Relaxed structures from a DFT study of amorphous AuAl2; melt-quenched

They can include metastable forms, forms that only their symmetry keeps from distorting, and reference structures, such as a clean host or a free molecule. Many lattices were held, and may come from another functional. Learned potentials proposed many of the starting structures, and made any amorphous part.

A cell of the glass (94 Al and 47 Au atoms), relaxed in PBEsol with its volume free:
141
Lattice="13.5563 0 0 0 13.5563 0 0 0 13.5563" pbc="T T T"
Al 4.491 10.453 0.009
Au 2.422 1.383 0.14
Al 4.685 2.577 0.103
Au 11.26 10.098 0.213
Au 11.942 3.753 0.309
Au 6.12 8.536 0.426
Al 13.551 11.248 0.403
Au 9.831 7.69 0.534
Al 12.558 7.865 0.631
Al 9.953 5.176 0.845
Al 2.361 5.136 0.949
Al 7.393 10.748 0.897
Au 10.225 0.631 1.106
Al 7.476 1.539 1.166
Al 12.99 0.706 1.365
Al 4.012 13.383 1.419
Al 5.272 4.999 1.467
Au 2.457 10.991 1.498
Al 7.63 6.731 1.554
Au 0.895 3.299 1.879
Au 7.867 4.111 1.94
Al 1.778 7.829 1.858
Al 11.251 11.99 1.997
Au 6.436 12.904 1.958
Al 9.598 9.664 2.282
Al 12.339 5.162 2.435
Au 5.375 2.702 2.651
Al 2.932 2.005 2.775
Au 0.122 12.167 2.822
Al 9.406 2.217 2.902
Au 11.893 2.574 2.889
Al 3.832 6.476 3.037
Al 10.436 7.126 3.026
Al 6.144 8.482 3.068
Au 13.166 7.506 3.164
Au 3.632 9.019 3.168
Al 4.846 11.279 3.166
Al 8.773 13.018 3.158
Al 2.395 12.974 3.448
Al 1.323 5.45 3.478
Au 7.501 10.612 3.587
Al 0.978 9.824 3.682
Al 9.942 4.698 3.848
Al 0.066 0.986 3.993
Al 6.142 0.661 4.233
Al 7.715 6.506 4.226
Au 10.35 11.199 4.27
Al 7.226 3.322 4.357
Al 11.598 8.985 4.516
Au 1.475 3.084 4.722
Al 4.515 3.944 4.817
Au 8.549 1.181 5.14
Al 10.965 2.224 5.192
Al 12.798 11.735 5.174
Au 4.193 12.809 5.179
Au 3.006 5.975 5.426
Al 5.254 7.157 5.396
Al 13.08 4.666 5.465
Al 3.462 10.269 5.451
Al 0.595 7.457 5.598
Al 7.561 8.929 5.61
Al 6.211 11.383 5.791
Al 2.076 0.734 5.949
Al 9.839 7.208 5.919
Al 10.369 13.113 5.969
Au 6.684 5.068 6.135
Au 10.639 4.701 6.309
Au 1.023 10.009 6.323
Au 12.756 0.62 6.396
Al 9.855 10.034 6.534
Al 8.605 3.182 6.722
Au 3.278 3.046 6.861
Al 4.827 1.005 7
Au 12.031 8.627 7.055
Au 5.264 9.131 7.055
Al 7.663 13.338 7.07
Al 0.741 2.723 7.42
Au 1.166 5.573 7.493
Al 0.599 12.333 7.618
Al 11.695 2.782 7.702
Al 12.244 6.144 7.738
Au 3.116 12.621 7.747
Al 3.474 7.18 7.776
Al 5.341 3.81 7.966
Al 6.402 6.913 7.998
Al 7.423 10.589 8.083
Al 3.018 10.021 8.224
Au 9.677 12.006 8.161
Al 0.883 8.196 8.309
Al 9.426 5.809 8.43
Al 11.884 10.711 8.536
Al 11.552 0.075 8.72
Au 6.557 1.309 8.887
Au 7.681 3.976 8.902
Al 5.412 12.406 8.881
Al 2.749 4.349 9.139
Au 2.5 1.645 9.239
Al 8.351 8.255 9.363
Al 11.183 8.225 9.481
Al 13.274 4.136 9.55
Au 4.78 5.84 9.782
Al 8.241 13.095 9.951
Au 11.255 2.227 10.092
Au 13.275 12.149 10.079
Al 2.289 12.752 10.11
Al 0.152 1.232 10.249
Au 11.442 5.816 10.173
Al 9.716 10.387 10.223
Al 8.729 2.225 10.345
Al 1.252 10.071 10.338
Al 2.49 7.071 10.417
Al 7.491 5.917 10.495
Au 13.529 7.814 10.713
Al 6.539 10.672 10.662
Al 4.771 0.936 10.773
Al 3.868 9.566 10.804
Al 5.691 3.63 10.856
Au 6.134 8.159 10.911
Au 1.403 4.783 11.332
Al 12.257 9.969 11.376
Au 4.454 12.03 11.437
Al 2.894 2.722 11.52
Al 10.46 4.041 11.742
Al 9.683 6.749 11.745
Au 8.509 11.581 12.125
Au 6.802 1.87 12.305
Al 9.001 0.523 12.424
Al 12.754 5.704 12.418
Al 8.255 9.01 12.407
Al 11.561 1.567 12.547
Au 4.054 4.936 12.587
Al 11.164 12.362 12.552
Au 0.057 13.51 12.57
Al 7.951 4.162 12.748
Al 0.491 2.81 12.826
Al 6.224 6.248 12.761
Al 3.916 7.68 12.785
Al 1.852 9.526 12.87
Al 2.406 12.484 12.905
Al 6.349 12.918 12.92
Au 1.343 7.039 13.076

A cell of the glass (94 Al and 47 Au atoms), relaxed in PBEsol with its volume free:
141
Lattice="13.5822 0 0 0 13.5822 0 0 0 13.5822" pbc="T T T"
Al 8.067 11.979 0.026
Al 9.382 7.186 0.173
Al 3.865 8.294 0.21
Al 0.624 11.82 0.371
Al 5.792 10.533 0.476
Al 0.09 1.496 0.588
Au 2.245 6.298 0.573
Au 8.584 0.85 0.701
Al 7.806 4.505 0.78
Al 4.523 1.572 0.888
Au 0.433 3.971 1.077
Au 11.733 7.719 1.125
Al 0.383 9.095 1.148
Au 4.939 5.92 1.226
Al 11.163 0.783 1.41
Au 10.235 11.955 1.428
Au 6.011 13.105 1.393
Al 7.984 9.372 1.516
Au 7.566 6.851 1.892
Al 11.652 3.545 1.977
Al 0.147 6.32 2.119
Al 2.271 2.222 2.177
Au 4.021 9.969 2.293
Al 3.6 12.603 2.279
Al 8.896 2.649 2.438
Al 5.01 3.646 2.416
Au 1.047 13.34 2.411
Al 11.282 9.896 2.592
Al 2.305 8.043 2.755
Al 1.504 10.756 2.894
Al 5.388 7.802 2.966
Al 12.326 12.347 2.96
Al 7.967 13.541 3.035
Al 3.169 5.557 3.128
Al 6.261 11.059 3.22
Al 11.112 6.221 3.334
Al 5.418 1.057 3.549
Al 7.712 4.876 3.52
Au 8.803 10.588 3.575
Al 12.386 1.601 3.737
Al 0.424 3.861 3.66
Al 13.275 8.513 3.86
Al 8.074 8.076 4.073
Au 10.458 3.591 4.268
Au 3.006 0.514 4.429
Au 2.971 3.43 4.48
Au 13.455 6.088 4.739
Au 10.639 8.509 4.65
Au 6.026 3.376 4.755
Au 3.694 7.353 4.941
Al 3.609 10.021 4.883
Al 9.53 12.694 4.881
Al 8.316 2.2 5.048
Al 0.931 12.688 5.056
Au 9.239 6.016 5.195
Al 1.027 1.88 5.349
Au 1.051 10.172 5.357
Al 12.072 10.618 5.365
Au 11.931 13.232 5.406
Al 5.952 8.274 5.619
Au 5.845 10.971 5.749
Al 6.682 13.379 5.681
Al 4.362 5.077 6.044
Al 1.396 7.619 6.088
Al 8.368 10.381 6.106
Al 4.515 1.822 6.224
Al 11.97 4.576 6.15
Al 3.968 12.622 6.212
Al 10.988 1.962 6.323
Al 1.42 4.718 6.459
Al 7.284 4.806 6.533
Al 11.956 7.36 6.595
Au 8.806 0.533 6.973
Al 8.229 7.702 6.951
Au 10.598 9.638 7.293
Au 13.411 2.67 7.385
Al 3.689 8.247 7.49
Al 10.68 12.206 7.461
Al 13.245 0.013 7.56
Al 9.927 5.595 7.632
Al 1.525 11.264 7.649
Au 0.091 9.054 7.862
Al 6.206 9.563 7.886
Al 8.789 2.951 7.991
Al 5.792 6.544 8.089
Au 3.987 10.841 8.126
Al 6.462 0.888 8.191
Al 3.272 4.737 8.557
Al 1.778 1.781 8.692
Au 4.286 2.289 8.703
Au 11.182 3.65 8.68
Al 1.212 6.88 8.764
Al 6.326 3.838 9.024
Al 3.667 13.245 9.006
Au 9.638 7.621 9.112
Al 0.279 4.373 9.302
Al 9.183 13.382 9.358
Al 12.035 8.313 9.628
Al 9.8 10.45 9.597
Au 1.148 13.031 9.569
Al 12.406 1.572 9.724
Au 3.581 6.997 9.789
Au 11.734 12.689 9.787
Au 7.471 9.253 9.955
Al 2.81 9.527 10.027
Al 0.156 10.636 10.003
Au 7.925 1.968 10.233
Al 5.638 11.212 10.178
Al 10.894 5.679 10.275
Au 5.652 0.198 10.547
Au 2.328 3.362 10.642
Au 6.012 5.871 10.661
Al 10.194 2.921 10.863
Au 13.241 6.294 10.891
Al 8.319 6.931 11.136
Al 5.316 8.412 11.088
Au 8.139 11.809 11.073
Au 11.615 10.291 11.355
Al 0.97 1.306 11.531
Al 7.444 4.063 11.61
Al 2.173 12.128 11.694
Al 4.043 1.94 11.776
Al 1.871 7.32 11.756
Al 9.427 0.375 11.919
Al 3.822 5.153 12.063
Au 11.911 1.219 12.249
Au 4.102 10.403 12.165
Al 1.043 4.635 12.339
Au 1.278 9.763 12.335
Au 9.672 5.011 12.413
Al 12.743 8.29 12.382
Al 7.966 9.434 12.432
Al 6.752 1.397 12.6
Al 4.725 12.822 12.709
Al 11.827 12.305 12.925
Al 6.431 7.151 13.137
Au 5.576 3.59 13.308
Al 12.087 5.517 13.258
Au 2.452 0.363 13.496
Al 10.424 9.787 13.532
Al 10.158 2.832 13.555

A cell of the glass (94 Al and 47 Au atoms), relaxed in PBEsol with its volume free:
141
Lattice="13.5508 0 0 0 13.5508 0 0 0 13.5508" pbc="T T T"
Au 2.389 2.104 0.039
Al 11.079 4.171 0.211
Al 2.573 6.936 0.173
Al 6.43 9.711 0.355
Al 5.409 5.741 0.469
Au 11.939 9.335 0.538
Au 6.269 3.064 0.581
Al 0.351 3.43 0.828
Al 3.166 4.355 0.933
Al 2.421 13.157 0.91
Al 9.572 2.099 0.951
Au 9.542 6.154 1.025
Al 12.256 6.77 1.123
Au 4.604 8.176 1.37
Al 0.344 10.871 1.378
Au 6.19 12.017 1.579
Au 13.353 13.371 1.845
Au 1.086 5.7 1.904
Al 8.511 13.116 1.919
Al 7.179 7.292 1.973
Al 9.673 8.626 1.974
Al 3.437 10.472 2.039
Au 11.98 2.416 2.103
Al 7.865 4.471 2.295
Al 5.836 1.034 2.36
Al 2.949 1.869 2.611
Au 10.084 11.181 2.641
Al 7.637 10.203 2.767
Al 5.209 3.811 2.907
Al 2.659 7.563 2.899
Au 8.18 1.941 2.994
Au 3.886 12.928 3.037
Al 12.097 9.371 3.167
Al 11.046 13.514 3.231
Al 10.221 3.669 3.455
Al 10.787 6.686 3.495
Au 1.245 9.642 3.514
Al 13.336 4.175 3.649
Al 2.77 4.645 3.573
Al 13.525 7.19 3.65
Al 5.38 8.191 3.802
Al 0.063 1.27 3.92
Al 0.258 12.029 4.037
Au 6.592 5.77 4.132
Al 6.007 12.153 4.304
Al 8.331 7.892 4.447
Al 2.809 11.375 4.786
Au 1.846 2.693 4.948
Au 11.302 1.916 5.038
Al 6.44 2.449 4.988
Au 3.868 6.512 4.994
Au 7.934 0.173 5.125
Al 4.02 1.147 5.066
Al 9.101 5.33 5.097
Au 6.707 9.832 5.147
Al 8.994 11.338 5.098
Au 11.647 10.936 5.152
Au 12.309 5.852 5.457
Al 2.368 8.519 5.545
Al 12.234 13.274 5.913
Al 12.316 8.529 5.994
Al 1.418 0.201 6.072
Al 9.081 2.243 6.207
Al 2.331 5 6.275
Al 13.388 3.705 6.456
Au 7.485 4.227 6.531
Au 9.97 7.337 6.497
Al 5.003 8.343 6.645
Al 5.992 0.319 6.844
Al 5.096 5.124 6.754
Au 3.615 12.718 6.816
Al 8.178 9.177 7.001
Al 5.668 11.107 7.044
Al 2.824 2.603 7.398
Al 13.117 11.075 7.42
Al 8.875 13.069 7.378
Au 0.856 8.932 7.512
Al 2.945 10.335 7.471
Al 10.315 10.784 7.468
Al 11.764 1.927 7.583
Au 5.372 2.66 7.623
Au 0.577 6.149 7.709
Al 7.564 6.482 7.762
Al 11.485 5.798 8.026
Au 13.434 13.503 8.179
Al 9.149 4.16 8.424
Au 5.061 6.76 8.736
Au 11.88 9.101 8.809
Au 6.856 12.491 8.843
Au 9.55 1.528 8.858
Au 2.377 0.67 9.046
Al 2.311 4.687 9.002
Al 2.521 7.619 8.993
Al 9.587 7.921 9.001
Al 11.173 12.908 8.952
Al 0.458 2.588 9.088
Au 4.883 9.605 9.051
Al 6.978 1.538 9.322
Au 8.281 10.169 9.362
Al 4.158 12.389 9.38
Au 11.46 3.648 9.524
Al 5.661 4.317 9.543
Al 0.59 9.589 10.015
Al 4.278 1.921 10.12
Al 13.408 5.348 10.076
Al 6.959 8.073 10.07
Al 1.002 12.25 10.253
Al 8.901 12.933 10.449
Au 7.931 3.6 10.644
Au 11.309 6.816 10.562
Al 10.539 10.29 10.616
Al 8.785 5.979 10.662
Al 3.151 10.455 10.865
Al 6.159 10.697 11.012
Al 3.402 6.052 11.066
Au 5.736 13.479 11.2
Al 1.457 1.32 11.328
Au 5.917 6.121 11.494
Au 11.447 12.464 11.469
Al 10.073 2.387 11.562
Al 12.72 2.859 11.623
Au 2.134 8.227 11.599
Al 1.79 4.006 11.701
Al 4.621 3.758 12.123
Al 13.17 7.835 12.131
Al 13.14 10.655 12.218
Al 7.338 1.676 12.253
Al 4.679 8.453 12.259
Au 8.442 9.771 12.259
Al 10.278 7.909 12.617
Au 13.18 5.251 12.688
Au 0.482 13.033 12.707
Au 9.369 0.196 12.899
Al 7.679 7.321 12.902
Al 7.418 12.167 12.911
Al 4.591 11.852 12.983
Al 8.386 4.299 13.082
Al 4.708 1.079 13.233
Au 2.294 10.787 13.289
Al 11.944 0.898 13.36
Al 10.191 11.265 13.529

A cell of the glass (94 Al and 47 Au atoms), relaxed in PBEsol with its volume free:
141
Lattice="13.537 0 0 0 13.537 0 0 0 13.537" pbc="T T T"
Au 2.498 2.079 0.032
Al 11.09 4.155 0.161
Al 2.6 6.914 0.169
Al 5.365 5.788 0.42
Al 6.422 9.747 0.371
Au 11.909 9.305 0.527
Au 6.238 3.041 0.617
Al 0.412 3.355 0.815
Al 9.516 2.116 0.873
Al 2.393 13.138 0.928
Al 3.209 4.338 0.956
Au 9.564 6.081 1.098
Al 12.247 6.73 1.13
Au 4.61 8.204 1.369
Al 0.309 10.901 1.353
Au 6.209 12.114 1.548
Al 8.575 13.089 1.79
Au 13.306 13.404 1.83
Au 1.107 5.661 1.887
Al 9.608 8.615 1.944
Al 7.191 7.178 2.006
Al 3.514 10.53 2.046
Au 11.956 2.443 2.053
Al 7.878 4.278 2.357
Al 6.124 1.13 2.539
Al 2.886 1.866 2.635
Au 10.068 11.142 2.599
Al 7.605 10.209 2.762
Al 5.213 3.874 2.918
Al 2.675 7.547 2.873
Au 3.944 13.024 3.024
Al 12.098 9.38 3.122
Au 8.655 1.813 3.17
Al 10.995 13.481 3.168
Al 10.368 3.953 3.351
Al 10.785 6.821 3.525
Au 1.279 9.661 3.452
Al 13.353 4.171 3.643
Al 2.762 4.637 3.586
Al 13.534 7.19 3.603
Al 5.408 8.149 3.791
Al 13.499 1.306 3.92
Al 0.23 12.037 3.996
Au 6.671 5.74 4.155
Al 6.017 12.145 4.281
Al 8.332 7.878 4.485
Al 2.807 11.446 4.737
Au 11.089 1.877 4.947
Al 6.519 2.492 4.966
Au 1.794 2.705 4.953
Au 3.867 6.511 4.982
Al 4.036 1.21 5.071
Au 6.697 9.822 5.141
Au 11.609 10.945 5.084
Al 8.971 11.325 5.091
Au 7.873 0.154 5.216
Al 9.276 5.365 5.25
Au 12.285 5.849 5.436
Al 2.416 8.574 5.486
Al 12.403 8.538 5.862
Al 12.144 13.283 5.861
Al 1.358 0.213 5.996
Al 9.004 2.202 6.336
Al 2.364 4.984 6.305
Al 13.383 3.756 6.493
Au 7.516 4.269 6.525
Au 10.035 7.489 6.529
Al 5.015 8.338 6.638
Al 5.127 5.157 6.736
Au 3.549 12.769 6.813
Al 5.952 0.32 6.887
Al 5.58 11.118 6.988
Al 8.104 9.208 7.063
Al 13.104 11.057 7.326
Al 2.801 2.547 7.402
Au 0.89 8.921 7.448
Al 10.325 10.71 7.423
Al 8.814 12.962 7.448
Al 11.695 1.964 7.494
Al 2.91 10.376 7.463
Au 5.357 2.684 7.558
Au 0.587 6.146 7.715
Al 7.548 6.505 7.771
Al 11.466 5.836 8.013
Au 13.371 13.502 8.101
Al 9.091 4.162 8.489
Au 11.858 8.954 8.634
Au 5.046 6.784 8.73
Au 9.516 1.502 8.878
Au 6.757 12.424 8.868
Al 11.151 12.854 8.903
Al 2.298 4.651 9.02
Al 2.522 7.609 8.987
Al 9.517 7.914 9.033
Au 4.849 9.631 9.037
Au 2.294 0.659 9.082
Al 0.409 2.565 9.076
Al 6.928 1.531 9.332
Au 8.356 10.207 9.423
Al 4.086 12.388 9.396
Au 11.433 3.663 9.469
Al 5.544 4.305 9.522
Al 0.514 9.511 9.946
Al 4.214 1.902 10.117
Al 13.385 5.359 10.088
Al 6.915 8.119 10.071
Al 0.875 12.218 10.211
Al 8.904 12.812 10.415
Au 11.269 6.817 10.561
Al 10.661 10.092 10.632
Au 7.811 3.635 10.67
Al 8.748 5.984 10.702
Al 3.058 10.445 10.836
Al 6.148 10.682 11.005
Al 3.395 6.031 11.083
Au 5.67 13.482 11.217
Al 1.372 1.295 11.379
Au 5.919 6.117 11.449
Au 11.464 12.353 11.398
Al 10.021 2.46 11.509
Al 12.684 2.903 11.585
Au 2.106 8.207 11.584
Al 1.816 3.961 11.705
Al 4.625 3.693 12.13
Al 13.143 7.782 12.137
Al 7.306 1.671 12.247
Al 4.656 8.484 12.241
Al 13.187 10.558 12.203
Au 8.437 9.726 12.288
Al 10.241 7.832 12.649
Au 13.238 5.227 12.706
Au 0.453 12.933 12.708
Au 9.407 0.213 12.792
Al 7.643 7.294 12.928
Al 7.437 12.169 12.852
Al 4.597 11.768 12.951
Al 8.363 4.293 13.109
Al 11.944 0.894 13.273
Au 2.299 10.751 13.298
Al 4.819 0.924 13.445
Al 10.186 11.259 13.482
